Relaxed point defects in Ga2SSe (P63mc)

Each is one defect in a periodic cell, named by the atoms that it adds and removes. Nearby atoms may have rearranged, and its site needn't be the most stable one. Unless it was free, the lattice is the bulk crystal's, which may come from another functional.

One interstitial Ga atom (Ga65S32Se32, charge +2, atomic moments summing to 0.7 μB), relaxed in r2SCAN+rVV10:
129
Lattice="14.6711 0 0 7.3356 12.7056 0 0 0 15.8395" pbc="T T T"
Ga 0.001 0.003 0.123
S 5.516 1.048 1.715
S 9.174 1.05 1.715
S 3.682 4.233 1.716
S 7.348 4.226 1.712
S 11.012 4.236 1.714
S 14.683 4.209 1.735
S 5.51 7.399 1.713
S 9.187 7.403 1.713
S 12.849 7.402 1.719
S 16.523 7.4 1.72
S 10.998 10.589 1.737
S 14.685 10.582 1.72
S 18.369 10.588 1.735
S 1.806 1.028 1.82
S 12.88 1.03 1.824
S 7.345 10.62 1.823
Ga 3.743 2.148 2.77
Ga 7.345 2.117 2.758
Ga 10.944 2.153 2.769
Ga 5.524 5.283 2.758
Ga 9.173 5.287 2.758
Ga 12.849 5.293 2.766
Ga 16.52 5.29 2.767
Ga 7.347 8.388 2.772
Ga 11.023 8.458 2.768
Ga 14.688 8.462 2.759
Ga 18.351 8.458 2.767
Ga 12.857 11.636 2.767
Ga 16.514 11.637 2.766
Ga 14.682 2.17 2.881
Ga 9.233 11.606 2.884
Ga 20.134 11.608 2.884
Ga 3.683 2.109 5.216
Ga 7.35 2.115 5.191
Ga 11.01 2.114 5.214
Ga 5.526 5.281 5.193
Ga 9.178 5.283 5.192
Ga 12.855 5.292 5.201
Ga 16.519 5.291 5.202
Ga 7.351 8.457 5.218
Ga 11.026 8.462 5.202
Ga 14.69 8.46 5.193
Ga 18.352 8.461 5.202
Ga 12.856 11.631 5.202
Ga 16.52 11.632 5.2
Ga 14.681 2.132 5.297
Ga 9.199 11.628 5.301
Ga 20.169 11.63 5.299
Se 5.521 1.046 6.384
Se 9.176 1.047 6.384
Se 1.859 1.06 6.435
Se 12.83 1.062 6.433
Se 3.684 4.232 6.384
Se 7.351 4.224 6.392
Se 11.015 4.235 6.385
Se 14.685 4.261 6.428
Se 5.511 7.396 6.389
Se 9.19 7.398 6.387
Se 12.856 7.404 6.392
Se 16.52 7.404 6.392
Se 7.347 10.559 6.437
Se 11.045 10.562 6.43
Se 14.688 10.576 6.39
Se 18.326 10.562 6.429
S 3.676 2.132 9.595
S 7.325 2.121 9.624
S 10.975 2.133 9.598
S 14.663 2.136 9.598
S 5.493 5.296 9.621
S 9.159 5.297 9.622
S 12.823 5.302 9.62
S 16.502 5.302 9.62
S 7.328 8.451 9.597
S 10.997 8.466 9.625
S 14.663 8.473 9.623
S 18.33 8.468 9.625
S 9.177 11.64 9.598
S 20.156 11.644 9.599
S 12.835 11.652 9.625
S 16.492 11.651 9.624
Ga 1.842 1.07 10.58
Ga 12.811 1.073 10.582
Ga 14.661 4.252 10.628
Ga 7.33 10.569 10.582
Ga 11.006 10.583 10.63
Ga 18.323 10.587 10.63
Ga 5.493 1.066 10.654
Ga 9.154 1.065 10.655
Ga 3.662 4.24 10.653
Ga 7.324 4.238 10.658
Ga 10.988 4.242 10.654
Ga 5.494 7.407 10.654
Ga 9.16 7.408 10.655
Ga 12.834 7.415 10.66
Ga 16.49 7.417 10.659
Ga 14.663 10.585 10.66
Ga 1.878 1.092 13.002
Ga 12.776 1.092 13.005
Ga 7.327 10.531 13.004
Ga 5.498 1.061 13.091
Ga 9.151 1.063 13.091
Ga 3.66 4.243 13.09
Ga 7.324 4.237 13.093
Ga 10.989 4.244 13.091
Ga 14.662 4.34 13.071
Ga 5.49 7.405 13.09
Ga 9.163 7.406 13.091
Ga 12.835 7.414 13.096
Ga 16.49 7.417 13.096
Ga 11.083 10.539 13.073
Ga 18.249 10.541 13.073
Ga 14.665 10.585 13.096
Se 14.665 2.115 14.185
Se 9.157 11.655 14.184
Se 20.176 11.655 14.192
Se 3.654 2.118 14.29
Se 7.325 2.122 14.296
Se 11 2.118 14.29
Se 5.491 5.295 14.295
Se 9.159 5.295 14.296
Se 12.821 5.3 14.307
Se 16.503 5.303 14.306
Se 7.327 8.478 14.289
Se 10.996 8.463 14.305
Se 14.663 8.474 14.302
Se 18.331 8.465 14.303
Se 12.838 11.653 14.304
Se 16.493 11.654 14.304
